Relaxed point defects in BaCa2Te3 (P-3m1)

Each is one defect in a periodic cell, named by the atoms that it adds and removes. Nearby atoms may have rearranged, and its site needn't be the most stable one. Unless it was free, the lattice is the bulk crystal's, which may come from another functional.

One Te vacancy (Ba14Ca28Te41, charge +2), relaxed in r2SCAN+rVV10:
83
Lattice="9.275 8.0324 0 -2.3187 12.0485 0 0 0 22.8577" pbc="T T T"
Te 2.314 4.019 -0.001
Te 4.637 8.026 -0.001
Ba -0.009 2.675 2.141
Ba 6.966 6.686 2.141
Ba 0.005 10.721 2.141
Ba 4.636 10.705 2.145
Ba 2.316 14.731 2.145
Ba 6.964 14.728 2.145
Ba 2.319 6.694 2.151
Te 0.004 5.342 4.344
Te 4.652 5.363 4.343
Te 6.954 9.345 4.336
Te 2.308 9.379 4.345
Te -0.018 13.404 4.338
Te 4.642 13.389 4.319
Te 6.984 17.415 4.337
Ca 6.959 12.006 6.017
Ca 2.286 12.071 6.018
Ca 4.677 16.088 6.017
Ca 0.002 0.001 6.071
Ca 2.319 4.033 6.056
Ca 0.018 8.028 6.055
Ca 4.628 8.021 6.055
Te 4.549 10.75 7.814
Te 6.966 14.629 7.814
Te 2.405 14.782 7.814
Te 2.321 6.695 7.878
Te 0.005 2.612 7.956
Te 7.013 6.729 7.955
Te -0.057 10.741 7.957
Ca 6.745 9.494 9.491
Ca 0.218 13.511 9.492
Ca 6.957 17.158 9.493
Ca 0.022 5.339 9.628
Ca 4.644 5.378 9.629
Ca 2.298 9.364 9.632
Ca 4.641 13.387 9.637
Te 2.305 3.983 11.429
Te 4.673 8.032 11.428
Te -0.021 8.062 11.43
Te 2.287 12.049 11.423
Te 6.982 12.019 11.419
Te 4.653 16.099 11.42
Ca 2.319 6.694 13.212
Ca 4.661 10.718 13.217
Ca 2.315 14.704 13.22
Ca 6.938 14.741 13.22
Ca 0.003 2.925 13.358
Ca 6.741 6.57 13.359
Ca 0.214 10.586 13.358
Te 7.014 9.341 14.893
Te -0.054 13.351 14.894
Te 6.954 17.468 14.894
Te 4.555 5.3 15.036
Te -0.006 5.453 15.036
Te 2.409 9.33 15.034
Te 4.638 13.387 14.974
Ca -0.001 -0.001 16.777
Ca 2.281 3.994 16.831
Ca 4.673 8.011 16.831
Ca 0 8.075 16.831
Ca 2.329 12.059 16.795
Ca 6.941 12.052 16.795
Ca 4.64 16.049 16.794
Te -0.025 2.666 18.513
Te 2.318 6.693 18.53
Te 6.976 6.677 18.512
Te 0.002 10.735 18.512
Te 4.649 10.703 18.504
Te 2.306 14.718 18.505
Te 6.955 14.739 18.504
Ba 4.641 5.35 20.705
Ba -0.006 5.353 20.704
Ba 2.322 9.377 20.704
Ba 6.952 9.36 20.708
Ba -0.008 13.395 20.708
Ba 4.637 13.387 20.698
Ba 6.967 17.406 20.707
Te 6.952 12.047 22.85
Te 0.006 8.036 22.855
Te -2.318 12.048 22.852
Te 2.319 12.054 22.85
Te 4.643 16.062 22.85

One Ba vacancy (Ba13Ca28Te42, charge -2), relaxed in r2SCAN+rVV10:
83
Lattice="9.275 8.0324 0 -2.3187 12.0485 0 0 0 22.8577" pbc="T T T"
Te 4.615 8.027 0.011
Te 0.004 8.057 0.011
Te 2.333 12.033 0.013
Te 4.641 16.069 0.058
Ba 2.26 6.596 2.164
Ba 7.02 6.795 2.161
Ba 4.758 10.712 2.164
Ba -0.062 10.816 2.164
Ba 7.011 14.623 2.162
Ba 2.2 14.734 2.161
Te 4.659 5.367 4.326
Te 2.317 9.376 4.282
Te 4.62 13.403 4.323
Te 6.955 17.382 4.325
Te 0.003 5.351 4.377
Te 6.96 9.375 4.377
Te -0.003 13.392 4.378
Ca 0 0.03 6.028
Ca 2.294 4.003 6.029
Ca 0.014 8.011 6.043
Ca 4.65 8.059 6.042
Ca 6.984 12.035 6.027
Ca 2.293 12.05 6.043
Ca 4.637 16.066 6.06
Te -0.001 2.679 7.9
Te 2.336 6.698 7.887
Te 6.96 6.685 7.886
Te -0.006 10.697 7.887
Te 4.629 10.725 7.886
Te 2.325 14.736 7.885
Te 6.945 14.728 7.884
Ca -0.002 5.361 9.625
Ca 4.642 5.355 9.631
Ca 2.32 9.373 9.629
Ca 6.953 9.369 9.625
Ca 0.003 13.387 9.626
Ca 4.635 13.393 9.631
Ca 6.954 17.401 9.63
Te 0 0.001 11.437
Te 2.317 4.018 11.437
Te -0.001 8.032 11.439
Te 4.639 8.033 11.439
Te 6.954 12.049 11.438
Te 2.317 12.051 11.438
Te 4.638 16.066 11.444
Ca -0.002 2.679 13.204
Ca 2.318 6.695 13.204
Ca 6.957 6.696 13.208
Ca -0.001 10.712 13.205
Ca 4.635 10.71 13.205
Ca 2.317 14.729 13.206
Ca 6.956 14.726 13.207
Te -0.002 5.356 14.981
Te 4.634 5.359 14.981
Te 2.315 9.372 14.979
Te 6.955 9.373 14.981
Te -0.002 13.392 14.981
Te 4.635 13.385 14.982
Te 6.959 17.406 14.981
Ca 2.312 4.025 16.784
Ca -0.001 8.031 16.785
Ca 4.634 8.038 16.783
Ca 2.313 12.048 16.783
Ca 6.952 12.044 16.784
Ca -2.312 12.053 16.785
Ca 4.635 16.068 16.78
Te -0.003 2.682 18.505
Te 2.32 6.705 18.518
Te 6.961 6.704 18.501
Te 0.005 10.702 18.518
Te 4.625 10.712 18.517
Te 2.307 14.732 18.499
Te 6.952 14.718 18.502
Ba 0 5.34 20.747
Ba 4.651 5.351 20.73
Ba 2.318 9.373 20.727
Ba 6.968 9.385 20.744
Ba -0.017 13.398 20.746
Ba 4.631 13.404 20.734
Ba 6.944 17.397 20.731
Te 2.317 4.019 22.796
Te 9.271 8.042 22.797
Te 6.96 12.051 22.796

One Ca vacancy (Ba14Ca27Te42, charge -2), relaxed in r2SCAN+rVV10:
83
Lattice="9.275 8.0324 0 -2.3187 12.0485 0 0 0 22.8577" pbc="T T T"
Te 2.316 4.014 -0.001
Te 0.002 8.029 0
Te 4.641 8.034 0.001
Te 2.316 12.049 0.001
Te 6.957 12.046 -0.002
Te 4.637 16.065 0.011
Ba 0.001 2.677 2.16
Ba 2.322 6.692 2.158
Ba 6.958 6.696 2.163
Ba -0.001 10.711 2.159
Ba 4.641 10.712 2.159
Ba 2.319 14.727 2.163
Ba 6.96 14.726 2.162
Te 0.004 5.352 4.318
Te 4.638 5.357 4.317
Te 2.32 9.372 4.306
Te 6.963 9.373 4.317
Te 0.002 13.391 4.317
Te 4.644 13.389 4.314
Te 6.96 17.407 4.316
Ca 2.321 4.021 6.115
Ca 0.002 8.036 6.109
Ca 4.635 8.035 6.107
Ca -2.312 12.049 6.114
Ca 2.324 12.046 6.107
Ca 6.956 12.047 6.114
Ca 4.639 16.065 6.111
Te 2.308 6.701 7.847
Te 6.953 6.705 7.844
Te 0.012 10.717 7.85
Te 4.638 10.698 7.85
Te 2.314 14.717 7.845
Te 6.968 14.725 7.845
Te 0.003 2.678 7.859
Ca 4.644 5.355 9.674
Ca 2.32 9.37 9.667
Ca 4.634 13.392 9.677
Ca 6.953 17.399 9.675
Ca 0.003 5.3 9.754
Ca 7.002 9.4 9.753
Ca -0.048 13.411 9.755
Te 2.389 4.053 11.397
Te 0.013 8.033 11.422
Te 4.631 8.042 11.421
Te 2.311 12.034 11.423
Te 6.89 12.089 11.399
Te 4.637 16.064 11.439
Te 6.952 20.003 11.398
Ca 2.295 6.646 13.21
Ca 6.978 6.739 13.202
Ca 4.691 10.711 13.211
Ca -0.032 10.753 13.211
Ca 2.265 14.72 13.202
Ca 6.987 14.683 13.203
Te 4.642 5.34 14.993
Te 0.003 5.429 15.017
Te 6.886 9.328 15.02
Te 2.316 9.37 14.976
Te 0.065 13.347 15.018
Te 4.646 13.398 14.993
Te 6.941 17.403 14.994
Ca -0.003 0.051 16.665
Ca 2.273 3.984 16.666
Ca 0.001 8.035 16.739
Ca 4.628 8.029 16.74
Ca 2.322 12.042 16.737
Ca 7.004 12.021 16.664
Ca 4.635 16.063 16.746
Te -0.002 2.674 18.534
Te 2.319 6.677 18.546
Te 6.967 6.687 18.539
Te -0.014 10.712 18.544
Te 4.648 10.717 18.543
Te 2.316 14.738 18.539
Te 6.944 14.715 18.538
Ba -0.007 5.352 20.666
Ba 4.641 5.353 20.672
Ba 2.319 9.37 20.662
Ba 6.96 9.365 20.666
Ba 0.002 13.392 20.665
Ba 4.633 13.391 20.67
Ba 6.955 17.396 20.67
Te -2.315 12.049 22.855

One Ca vacancy (Ba14Ca27Te42, charge -1, atomic moments summing to 0.6 μB), relaxed in r2SCAN+rVV10:
83
Lattice="9.275 8.0324 0 -2.3187 12.0485 0 0 0 22.8577" pbc="T T T"
Te 4.641 16.063 0.001
Ba 0.002 2.678 2.161
Ba 2.321 6.694 2.16
Ba 6.958 6.696 2.162
Ba -0.001 10.712 2.16
Ba 4.638 10.712 2.161
Ba 2.32 14.728 2.161
Ba 6.961 14.727 2.162
Te 0.004 5.357 4.333
Te 4.64 5.36 4.333
Te 2.318 9.375 4.33
Te 6.962 9.374 4.332
Te 0.004 13.395 4.332
Te 4.643 13.392 4.334
Te 6.959 17.409 4.335
Ca 2.32 4.021 6.114
Ca 0.002 8.034 6.114
Ca 4.637 8.035 6.112
Ca 2.323 12.048 6.113
Ca 6.959 12.046 6.113
Ca -2.311 12.052 6.113
Ca 4.64 16.066 6.116
Te 0.003 2.677 7.876
Te 2.311 6.694 7.875
Te 6.96 6.707 7.872
Te 0.007 10.716 7.877
Te 4.643 10.701 7.875
Te 2.309 14.721 7.874
Te 6.967 14.717 7.873
Ca 4.649 5.358 9.679
Ca 2.321 9.369 9.667
Ca 7.001 9.4 9.749
Ca -0.046 13.408 9.748
Ca 4.63 13.391 9.681
Ca 6.956 17.391 9.68
Ca 0.003 5.298 9.75
Te 2.382 4.047 11.414
Te 0.015 8.028 11.425
Te 4.633 8.043 11.425
Te 2.309 12.035 11.425
Te 6.897 12.084 11.414
Te 4.637 16.064 11.44
Te 6.952 20.01 11.415
Ca 2.3 6.658 13.212
Ca 6.969 6.728 13.204
Ca -0.024 10.74 13.209
Ca 4.676 10.711 13.21
Ca 2.28 14.719 13.203
Ca 6.981 14.694 13.205
Te 4.639 5.341 14.978
Te 0 5.422 14.989
Te 6.893 9.334 14.989
Te 2.316 9.371 14.966
Te 0.056 13.352 14.987
Te 4.645 13.396 14.979
Te 6.942 17.404 14.978
Ca -0.007 0.049 16.664
Ca 2.27 3.989 16.666
Ca -0.001 8.033 16.734
Ca 4.63 8.028 16.735
Ca 2.322 12.043 16.734
Ca 7.002 12.022 16.665
Ca 4.634 16.063 16.743
Te -0.002 2.671 18.512
Te 2.319 6.677 18.519
Te 6.968 6.686 18.515
Te -0.014 10.712 18.516
Te 4.649 10.715 18.517
Te 2.312 14.735 18.512
Te 6.945 14.713 18.513
Ba -0.007 5.35 20.664
Ba 4.641 5.353 20.669
Ba 2.319 9.369 20.66
Ba 6.96 9.364 20.665
Ba 0.001 13.391 20.664
Ba 4.634 13.388 20.668
Ba 6.957 17.396 20.667
Te 2.316 4.018 22.85
Te 0.004 8.03 22.851
Te 4.64 8.034 22.852
Te -2.316 12.048 22.85
Te 2.315 12.047 22.851
Te 6.955 12.045 22.852

One interstitial Te atom (Ba14Ca28Te43, charge -2), relaxed in r2SCAN+rVV10:
85
Lattice="9.275 8.0324 0 -2.3187 12.0485 0 0 0 22.8577" pbc="T T T"
Te 4.624 8.035 0.056
Te -0.009 13.344 1.053
Ba -0.131 2.756 2.229
Ba 2.297 6.734 2.165
Ba 6.926 6.656 2.162
Ba 0.006 10.515 2.233
Ba 4.68 10.708 2.159
Ba 6.951 14.727 2.153
Ba 2.442 14.812 2.216
Te 0.001 5.407 4.406
Te 4.605 5.391 4.418
Te 6.941 9.334 4.415
Te 2.371 9.376 4.426
Te 4.674 13.368 4.395
Te 6.912 17.378 4.411
Te 0.002 13.395 4.637
Ca 2.31 4.01 6.138
Ca 0.005 8.049 6.122
Ca 4.642 8.032 6.142
Ca 6.965 12.042 6.115
Ca -2.305 12.05 6.133
Ca 2.314 12.064 6.134
Ca 4.617 16.061 6.117
Te -0.033 2.694 7.946
Te 2.312 6.7 7.932
Te 6.958 6.686 7.926
Te 0.003 10.679 7.948
Te 4.644 10.718 7.927
Te 2.346 14.746 7.949
Te 6.954 14.728 7.909
Ca -0.002 13.389 9.642
Ca -0.011 5.361 9.668
Ca 4.64 5.36 9.672
Ca 2.322 9.37 9.671
Ca 6.95 9.373 9.67
Ca 4.646 13.393 9.67
Ca 6.957 17.396 9.668
Te 0.002 0.002 11.435
Te 2.315 4.013 11.435
Te -0.003 8.029 11.447
Te 4.637 8.033 11.446
Te 2.315 12.053 11.435
Te 6.951 12.054 11.449
Te 4.643 16.067 11.448
Ca 0 2.678 13.202
Ca 2.312 6.69 13.208
Ca 6.962 6.693 13.21
Ca -0.004 10.713 13.202
Ca 4.634 10.717 13.21
Ca 2.317 14.727 13.203
Ca 6.956 14.727 13.222
Te 4.628 5.349 14.947
Te 2.312 9.381 14.944
Te 6.965 9.37 14.946
Te 0.001 5.344 14.961
Te -0.003 13.389 14.96
Te 4.625 13.393 14.962
Te 6.964 17.412 14.962
Ca 0.024 8.038 16.745
Ca 4.633 8.034 16.728
Ca 6.947 12.027 16.744
Ca 4.621 16.081 16.746
Ca 2.315 3.998 16.765
Ca -2.306 12.056 16.764
Ca 2.301 12.061 16.763
Te 2.345 6.665 18.43
Te 6.961 6.732 18.423
Te 4.596 10.702 18.419
Te 6.963 14.726 18.399
Te -0.018 2.669 18.486
Te 0.01 10.702 18.485
Te 2.317 14.743 18.485
Ba -0.017 5.379 20.623
Ba 4.684 13.398 20.614
Ba 6.937 17.37 20.615
Ba 4.732 5.415 20.672
Ba 2.322 9.269 20.667
Ba 6.851 9.426 20.674
Ba -0.004 13.389 20.739
Te 2.708 11.82 22.644
Te 2.342 4.451 22.662
Te 8.871 7.821 22.654
Te -0.067 8.021 22.805
Te 6.99 12.102 22.824
Te 4.669 16.012 22.812

One interstitial Ba atom (Ba15Ca28Te42, charge +2), loosely relaxed in r2SCAN+rVV10:
85
Lattice="9.275 8.0324 0 -2.3187 12.0485 0 0 0 22.8577" pbc="T T T"
Ba 6.968 14.727 2.041
Ba 0.005 2.635 2.089
Ba 2.32 6.688 2.061
Ba 6.966 6.696 2.065
Ba 0.031 10.726 2.085
Ba 4.631 10.702 2.061
Ba 2.29 14.738 2.085
Te -0.012 5.323 4.195
Te 4.652 5.383 4.233
Te 2.347 9.341 4.23
Te 6.925 9.367 4.227
Te 4.628 13.414 4.194
Te 7.001 17.404 4.191
Te 0.008 13.388 4.306
Ca 2.325 4.082 5.907
Ca 0.026 7.927 5.898
Ca 9.218 8.003 5.905
Ca 2.381 12.008 5.901
Ca 6.864 12.081 5.903
Ca 4.735 16.137 5.895
Ca 4.644 8.033 5.981
Te 0.016 10.476 7.646
Te 2.53 14.86 7.634
Te -0.206 2.775 7.653
Te 6.966 14.724 7.745
Te 2.335 6.646 7.794
Te 6.995 6.726 7.793
Te 4.591 10.723 7.794
Ba 0 13.382 9.065
Ca -0.048 5.349 9.5
Ca 4.706 5.397 9.522
Ca 2.325 9.296 9.524
Ca 6.887 9.399 9.524
Ca 4.67 13.434 9.495
Ca 6.99 17.357 9.494
Te 0.007 7.954 11.342
Te 6.885 12.071 11.341
Te 4.709 16.11 11.334
Te 2.334 4.122 11.416
Te 4.631 8.026 11.372
Te 9.175 7.981 11.413
Te 2.41 12.005 11.42
Ca -0.011 13.387 12.269
Ca 2.346 6.728 13.216
Ca 6.9 6.697 13.216
Ca 4.646 10.656 13.215
Ca 6.953 14.718 13.173
Ca -0.387 2.891 13.335
Ca -0.027 10.269 13.332
Ca 2.7 14.929 13.304
Te -0.008 5.418 14.994
Te 4.638 5.386 15.017
Te 2.344 9.337 15.017
Te 6.9 9.348 15.021
Te 4.692 13.345 14.998
Te 6.884 17.351 15.001
Te -0.014 13.373 15.103
Ca 2.306 4.056 16.809
Ca -0.026 8.024 16.835
Ca 4.626 8.019 16.833
Ca 9.219 7.989 16.813
Ca 2.355 12.016 16.812
Ca 6.961 12.056 16.834
Ca 4.632 16.036 16.833
Te 0.001 2.664 18.484
Te 2.303 6.695 18.516
Te 6.937 6.668 18.52
Te -0.013 10.705 18.483
Te 4.648 10.698 18.514
Te 2.306 14.709 18.483
Te 6.946 14.716 18.525
Ba -0.008 5.348 20.681
Ba 4.615 5.327 20.675
Ba 2.301 9.381 20.674
Ba 6.977 9.358 20.673
Ba -0.004 13.375 20.662
Ba 4.632 13.384 20.681
Ba 6.963 17.392 20.682
Te 2.298 3.999 22.8
Te 0.01 8.041 22.798
Te 4.639 8.025 22.775
Te -2.303 12.035 22.798
Te 6.963 12.026 22.8
Te 2.318 12.062 22.798
Te 4.621 16.059 22.801

Te in place of one Ba atom (Ba13Ca28Te43, charge +2), relaxed in r2SCAN+rVV10:
84
Lattice="9.275 8.0324 0 -2.3187 12.0485 0 0 0 22.8577" pbc="T T T"
Te 4.621 7.995 0.001
Te -0.028 8.057 -0.001
Te 2.356 12.069 0
Te 0.004 0.238 0.206
Te 2.103 3.889 0.209
Te 7.158 11.923 0.207
Te 0.001 2.675 2.146
Ba 2.307 6.715 2.159
Ba 6.948 6.677 2.176
Ba 0.032 10.704 2.162
Ba 4.619 10.685 2.162
Ba 2.344 14.735 2.174
Ba 6.939 14.742 2.17
Te -0.006 5.077 4.111
Te 7.197 9.505 4.12
Te -0.229 13.526 4.12
Te 4.632 5.381 4.326
Te 4.619 13.363 4.326
Te 6.984 17.397 4.326
Te 2.319 9.362 4.352
Ca -0.001 0.004 6.097
Ca 2.317 4.014 6.096
Ca 4.58 7.984 6.137
Ca -0.012 8.109 6.138
Ca 2.391 12.018 6.134
Ca 6.962 12.047 6.096
Ca 4.637 16.063 6.083
Te 0.002 2.678 7.845
Te 2.271 6.683 7.833
Te 6.948 6.716 7.818
Te 4.672 10.676 7.834
Te 0.015 10.757 7.833
Te 2.303 14.705 7.817
Te 6.982 14.723 7.819
Ca -0.013 5.342 9.669
Ca 4.629 5.347 9.651
Ca 2.32 9.372 9.674
Ca 6.976 9.364 9.668
Ca -0.004 13.406 9.669
Ca 4.646 13.383 9.652
Ca 6.955 17.415 9.653
Te 2.32 4.022 11.421
Te -0.005 8.037 11.411
Te 4.636 8.025 11.411
Te -2.313 12.045 11.422
Te 6.951 12.046 11.421
Te 2.323 12.051 11.412
Te 4.638 16.065 11.392
Ca 0 2.676 13.212
Ca 2.318 6.695 13.207
Ca 6.955 6.688 13.204
Ca 0 10.708 13.209
Ca 4.634 10.708 13.208
Ca 2.324 14.729 13.205
Ca 6.953 14.728 13.204
Te -0.003 5.358 14.988
Te 4.638 5.352 14.992
Te 2.316 9.37 14.99
Te 6.952 9.366 14.989
Te 0.005 13.386 14.988
Te 4.638 13.389 14.992
Te 6.951 17.401 14.994
Ca 2.317 4.009 16.756
Ca 0.001 8.034 16.758
Ca 4.63 8.033 16.758
Ca 9.269 8.035 16.757
Ca 2.322 12.042 16.758
Ca 6.961 12.053 16.758
Ca 4.634 16.063 16.756
Te 2.315 6.677 18.547
Te -0.014 10.717 18.543
Te 4.652 10.717 18.547
Te -0.003 2.677 18.559
Te 6.927 6.681 18.567
Te 2.338 14.709 18.567
Te 6.958 14.755 18.568
Ba 4.584 5.329 20.701
Ba -0.001 5.372 20.677
Ba 2.318 9.373 20.677
Ba 6.935 9.363 20.68
Ba 0.013 13.372 20.673
Ba 4.687 13.361 20.702
Ba 6.96 17.462 20.702
Te 4.637 16.073 22.846

Te in place of one Ba atom (Ba13Ca28Te43, charge -2), loosely relaxed in r2SCAN+rVV10:
84
Lattice="9.275 8.0324 0 -2.3187 12.0485 0 0 0 22.8577" pbc="T T T"
Te -0.011 8.108 0.02
Te 2.361 12.009 0.047
Ba 2.236 6.612 2.15
Ba 4.917 10.655 2.147
Ba 7.029 14.62 2.143
Ba 6.915 6.603 2.152
Ba -0.164 10.925 2.182
Ba 2.225 14.712 2.163
Te 8.404 9.48 2.302
Te 2.329 9.402 4.255
Te 4.664 13.406 4.322
Te 0.008 5.371 4.403
Te 4.608 5.352 4.372
Te 6.942 17.376 4.352
Te 0.12 13.406 4.486
Te 6.877 9.452 4.741
Ca 0.031 8.048 6.038
Ca -2.245 12.073 6.049
Ca 2.283 4.007 6.075
Ca 4.51 7.986 6.111
Ca 2.372 12.037 6.07
Ca 7.002 12.207 6.141
Ca 4.633 16.069 6.078
Te 0.024 2.705 7.944
Te 2.302 6.696 7.937
Te 6.958 6.693 7.893
Te 0.022 10.708 7.906
Te 4.647 10.723 7.911
Te 2.347 14.748 7.914
Te 6.96 14.794 7.939
Ca 6.969 9.373 9.624
Ca 0.025 13.406 9.639
Ca -0.001 5.368 9.673
Ca 4.661 5.36 9.653
Ca 2.328 9.389 9.658
Ca 4.64 13.409 9.658
Ca 6.961 17.446 9.657
Te 0.012 0.024 11.443
Te 4.654 8.047 11.44
Te 2.328 12.064 11.449
Te 6.958 12.053 11.443
Te 2.333 4.03 11.451
Te 0.006 8.05 11.45
Te 4.651 16.083 11.462
Ca 0.009 2.692 13.21
Ca 2.33 6.709 13.205
Ca 6.969 6.71 13.212
Ca 0.007 10.724 13.211
Ca 4.646 10.718 13.21
Ca 2.328 14.742 13.216
Ca 6.965 14.736 13.212
Te 0.007 5.367 14.975
Te 4.643 5.372 14.975
Te 2.326 9.381 14.973
Te 6.965 9.381 14.978
Te 0.004 13.4 14.979
Te 4.647 13.393 14.977
Te 6.968 17.42 14.979
Ca 0.012 0.016 16.785
Ca 2.312 4.04 16.771
Ca 0.009 8.039 16.774
Ca 4.642 8.04 16.77
Ca 6.963 12.044 16.777
Ca 2.318 12.054 16.764
Ca 4.651 16.081 16.762
Te 0.013 2.692 18.503
Te 2.333 6.72 18.498
Te 6.963 6.712 18.489
Te 0.012 10.71 18.501
Te 4.617 10.705 18.484
Te 6.962 14.711 18.469
Te 2.319 14.756 18.451
Ba 4.647 5.349 20.71
Ba 0.034 5.375 20.729
Ba 2.312 9.381 20.732
Ba 6.932 9.415 20.716
Ba 0.06 13.42 20.701
Ba 4.588 13.39 20.67
Ba 6.939 17.337 20.666
Te -2.285 12.006 22.585
Te 6.936 12.154 22.666
Te 2.323 4.003 22.803
Te 4.597 8 22.843
Te 4.643 16.01 22.847

Te in place of one Ba atom (Ba13Ca28Te43, charge -1, atomic moments summing to 0.6 μB), loosely relaxed in r2SCAN+rVV10:
84
Lattice="9.275 8.0324 0 -2.3187 12.0485 0 0 0 22.8577" pbc="T T T"
Te -0.011 8.076 0.01
Te 2.353 12.03 0.009
Te 4.655 16.038 0.035
Ba 2.237 6.576 2.143
Ba 6.953 6.721 2.148
Te 8.181 9.912 2.106
Ba 4.737 10.668 2.153
Ba -0.033 10.808 2.19
Ba 2.216 14.721 2.161
Ba 7.016 14.656 2.187
Te 4.636 5.37 4.331
Te 2.328 9.355 4.29
Te 4.648 13.391 4.318
Te 6.947 17.421 4.33
Te 0.003 5.36 4.393
Te 0.021 13.391 4.395
Te 6.976 9.411 4.645
Ca 2.29 3.997 6.058
Ca 0.01 8.025 6.064
Ca 4.529 7.981 6.12
Ca -2.198 12.046 6.133
Ca 2.325 12.054 6.06
Ca 7.002 12.181 6.139
Ca 4.635 16.074 6.071
Te 0.02 2.699 7.93
Te 2.307 6.687 7.916
Te 6.963 6.713 7.867
Te 0.04 10.694 7.919
Te 4.656 10.712 7.867
Te 2.339 14.742 7.887
Te 6.952 14.785 7.92
Ca 6.968 9.38 9.64
Ca 0.001 5.367 9.673
Ca 4.655 5.358 9.651
Ca 2.344 9.376 9.665
Ca 0.026 13.409 9.655
Ca 4.639 13.401 9.65
Ca 6.961 17.434 9.666
Te 0.013 0.017 11.44
Te 2.335 4.031 11.447
Te 0.01 8.045 11.447
Te 4.657 8.041 11.44
Te 2.334 12.06 11.44
Te 6.958 12.056 11.439
Te 4.647 16.079 11.446
Ca 0.01 2.689 13.209
Ca 2.331 6.705 13.21
Ca 6.971 6.705 13.214
Ca 0.011 10.721 13.21
Ca 4.648 10.717 13.212
Ca 2.33 14.738 13.217
Ca 6.966 14.734 13.212
Te 0.009 5.36 14.986
Te 4.649 5.367 14.986
Te 2.328 9.379 14.982
Te 6.969 9.38 14.986
Te 0.009 13.396 14.986
Te 4.649 13.39 14.987
Te 6.972 17.413 14.987
Ca 2.325 4.027 16.771
Ca 0.013 8.034 16.772
Ca 4.647 8.042 16.77
Ca 2.323 12.048 16.766
Ca 6.966 12.044 16.776
Ca -2.306 12.058 16.777
Ca 4.655 16.072 16.762
Te 0.009 2.681 18.521
Te 2.342 6.707 18.509
Te 6.967 6.7 18.507
Te 0.005 10.702 18.518
Te 4.629 10.714 18.518
Te 2.338 14.735 18.488
Te 6.969 14.711 18.504
Ba 4.65 5.338 20.721
Ba 0.047 5.365 20.711
Ba 2.31 9.371 20.714
Ba 6.945 9.374 20.705
Ba 0.041 13.409 20.688
Ba 4.62 13.401 20.69
Ba 6.944 17.353 20.68
Te -2.263 12.018 22.725
Te 6.966 12.107 22.745
Te 2.311 3.983 22.798
Te 4.591 8.002 22.847

Te in place of one Ca atom (Ba14Ca27Te43, charge -2), relaxed in r2SCAN+rVV10:
84
Lattice="9.275 8.0324 0 -2.3187 12.0485 0 0 0 22.8577" pbc="T T T"
Te 0.004 0.006 0.013
Te 2.312 4.025 0.014
Te -0.004 8.048 0.012
Te 4.634 8.043 0.018
Te 2.318 12.066 0.013
Te 6.956 12.053 0.02
Te 4.635 16.079 0.014
Ba 0.011 2.681 2.169
Ba 2.321 6.708 2.16
Ba 6.968 6.705 2.16
Ba 0.014 10.729 2.161
Ba 4.645 10.72 2.161
Ba 2.323 14.745 2.166
Ba 6.964 14.741 2.157
Te 0.007 5.371 4.306
Te 4.649 5.381 4.307
Te 2.335 9.385 4.315
Te 6.965 9.372 4.303
Te 0.03 13.402 4.324
Te 4.656 13.398 4.305
Te 6.994 17.424 4.306
Ca 0.028 0.028 6.089
Ca 2.329 4.064 6.085
Ca 0.035 8.035 6.093
Ca 4.652 8.054 6.119
Ca 2.366 12.045 6.099
Ca 6.958 12.009 6.085
Ca 4.688 16.105 6.055
Te 0.031 2.706 7.795
Te 7.014 6.739 7.802
Te 6.984 14.653 7.784
Te 2.391 14.798 7.769
Te 2.323 6.717 7.85
Te 0.015 10.726 7.855
Te 4.664 10.703 7.873
Ca 0.158 13.495 9.54
Ca 6.979 17.195 9.518
Ca 4.764 5.472 9.614
Ca 2.328 9.377 9.683
Ca 4.594 13.418 9.655
Ca 0.001 5.268 9.793
Ca 7.153 9.474 9.887
Te 2.555 4.303 11.38
Te -0.004 8.053 11.427
Te 4.612 8.089 11.446
Te 2.3 12.057 11.419
Te 6.781 12.195 11.411
Te 4.59 16.063 11.449
Te 6.53 19.406 11.49
Te 0.669 1.885 11.856
Ca 4.656 10.744 13.231
Ca -0.12 10.876 13.196
Ca 2.208 14.696 13.24
Ca 6.951 14.741 13.235
Ca 2.257 6.763 13.278
Ca 6.691 6.63 13.429
Te -0.024 5.441 15.025
Te 6.846 9.33 15.045
Te 2.27 9.427 15.002
Te 4.615 13.422 15.025
Te 4.513 5.298 15.12
Te 6.899 17.407 15.069
Te 0.098 13.33 15.188
Ca 2.194 3.982 16.746
Ca 9.24 8.08 16.713
Ca 6.979 12.036 16.682
Ca -0.03 8.051 16.765
Ca 4.579 8.06 16.79
Ca 2.345 12.043 16.818
Ca 4.612 16.059 16.807
Te -0.043 2.679 18.574
Te 2.289 6.696 18.578
Te 6.938 6.703 18.566
Te -0.023 10.714 18.583
Te 4.644 10.725 18.583
Te 2.303 14.747 18.594
Te 6.936 14.718 18.567
Ba -0.02 5.364 20.695
Ba 4.623 5.373 20.692
Ba 2.307 9.382 20.69
Ba 6.948 9.368 20.703
Ba -0.014 13.399 20.685
Ba 4.633 13.401 20.698
Ba 6.945 17.41 20.682
